Relaxed surfaces of SrBiMgH (P4/nmm)

Miller indices refer to the conventional cell with roughly a = 4.6 Å, c = 9.0 Å. A slab's termination, or an adsorbate's site, needn't be the most stable one. Unless it was free, the lattice is the bulk crystal's, which may come from another functional.

A (102) slab (8 Bi, 8 H, 8 Mg and 8 Sr atoms), relaxed in r2SCAN:
32
Lattice="4.565 0 0 0 13.0166 0 0 0 26.7881" pbc="T T F"
Mg 3.424 2.418 7.77
H 3.424 8.672 7.829
Bi 3.424 12.536 7.873
Sr 1.141 9.77 8.599
Bi 1.141 3.804 8.728
Sr 3.424 6.426 8.772
Mg 1.141 0.809 9.168
H 1.141 7.326 9.36
Mg 3.424 12.321 10.809
H 3.424 5.758 11.093
Bi 3.424 9.378 11.3
Sr 3.424 3.333 11.745
Sr 1.141 6.618 11.923
Bi 1.141 0.606 12.158
H 1.141 4.184 12.589
Mg 1.141 10.736 12.562
H 3.424 2.637 14.199
Mg 3.424 9.102 14.226
Bi 3.424 6.216 14.63
Sr 3.424 0.204 14.865
Sr 1.141 3.488 15.043
Bi 1.141 10.46 15.489
H 1.141 1.064 15.695
Mg 1.141 7.517 15.979
H 3.424 12.512 17.428
Mg 3.424 6.012 17.62
Sr 1.141 0.396 18.016
Bi 3.424 3.018 18.06
Sr 3.424 10.068 18.189
Bi 1.141 7.303 18.915
Mg 1.141 4.404 19.018
H 1.141 11.166 18.959

A (101) slab (6 Bi, 6 H, 6 Mg and 6 Sr atoms), relaxed in r2SCAN:
24
Lattice="4.565 0 0 0 10.34 0 0 0 26.6558" pbc="T T F"
Sr 3.424 5.697 8.197
Mg 3.424 1.542 8.265
H 1.141 6.45 8.553
Bi 1.141 3.139 8.732
Bi 3.424 9.178 9.293
Mg 1.141 0.462 10.1
H 3.424 5.765 10.527
Sr 1.141 6.915 10.978
Sr 3.424 3.678 11.816
Mg 3.424 9.902 12.187
H 1.141 4.767 12.327
Bi 1.141 1.228 12.991
Bi 3.424 7.359 13.665
H 3.424 3.82 14.329
Mg 1.141 9.026 14.469
Sr 1.141 4.909 14.84
Sr 3.424 1.673 15.678
H 1.141 2.822 16.128
Mg 3.424 8.125 16.555
Bi 1.141 9.749 17.363
Bi 3.424 5.448 17.924
H 3.424 2.138 18.103
Mg 1.141 7.046 18.391
Sr 1.141 2.89 18.459

A (103) slab (10 Bi, 10 H, 10 Mg and 10 Sr atoms), relaxed in r2SCAN with the first 16 atoms held:
40
Lattice="4.565 0 0 0 16.5417 0 0 0 28.451" pbc="T T F"
H 3.424 8.038 12.821
Mg 1.141 16.309 12.821
Bi 1.141 2.693 13.07
Sr 3.424 5.503 13.149
Sr 1.141 8.683 13.773
Bi 3.424 11.494 13.852
H 1.141 6.148 14.101
Mg 3.424 14.419 14.101
H 3.424 4.259 15.381
Mg 1.141 12.53 15.381
Bi 1.141 15.455 15.63
Sr 3.424 1.724 15.709
Sr 1.141 4.904 16.333
Bi 3.424 7.714 16.412
H 1.141 2.369 16.661
Mg 3.424 10.64 16.661
H 3.424 15.535 7.754
Sr 3.424 13.244 8.302
Bi 3.424 2.617 8.645
Sr 1.141 16.487 8.789
H 1.141 13.631 8.915
Mg 3.424 5.466 9.058
H 3.424 11.672 10.135
Mg 1.141 3.616 10.217
Bi 1.141 6.624 10.258
Sr 3.424 9.187 10.708
Bi 3.424 15.276 11.24
H 1.141 9.99 11.371
Sr 1.141 12.483 11.449
Mg 3.424 1.758 11.482
H 3.424 0.37 17.943
Mg 1.141 8.732 18.103
Bi 1.141 11.685 18.14
Sr 3.424 14.395 18.249
Sr 1.141 1.19 18.745
Bi 3.424 3.707 19.063
Mg 3.424 6.738 19.238
H 1.141 15.336 19.161
Mg 1.141 4.885 20.328
Bi 1.141 7.695 20.857

A (113) slab (10 Bi, 10 H, 10 Mg and 10 Sr atoms), relaxed in r2SCAN with the first 16 atoms held:
40
Lattice="6.4559 0 0 3.2279 13.4109 0 0 0 25.9522" pbc="T T F"
Sr 6.456 6.049 10.981
H 1.614 4.088 11.267
H 4.842 4.088 11.267
Sr 6.456 2.126 11.553
Bi 3.228 7.184 12.166
Mg 4.842 9.628 12.384
Mg 8.07 9.628 12.384
Bi 3.228 12.071 12.601
Sr 3.228 3.718 13.214
H 1.614 1.757 13.5
H 4.842 1.757 13.5
Sr 6.456 13.206 13.786
Bi 6.456 4.853 14.399
Mg 4.842 7.297 14.617
Mg 8.07 7.297 14.617
Bi 6.456 9.74 14.834
Bi 3.228 11.923 7.613
Mg 1.463 1.021 8.108
Mg 4.993 1.021 8.108
Bi 6.456 3.422 8.073
Sr 3.228 8.352 8.971
Sr 3.228 4.369 9.308
H 1.856 6.41 9.294
H 4.6 6.41 9.294
Bi 6.456 9.496 9.966
Mg 4.835 11.945 10.037
Mg 8.077 11.945 10.037
Bi 3.228 0.97 10.448
Sr 6.456 1.408 15.338
H 4.726 12.837 15.851
H 8.186 12.837 15.851
Sr 3.228 10.791 15.993
Mg 1.713 4.755 16.75
Mg 4.743 4.755 16.75
Bi 3.228 2.396 16.894
Bi 3.228 7.233 17.261
Sr 6.456 12.543 17.487
Sr 6.456 8.753 17.89
H 4.983 10.695 17.953
H 7.929 10.695 17.953
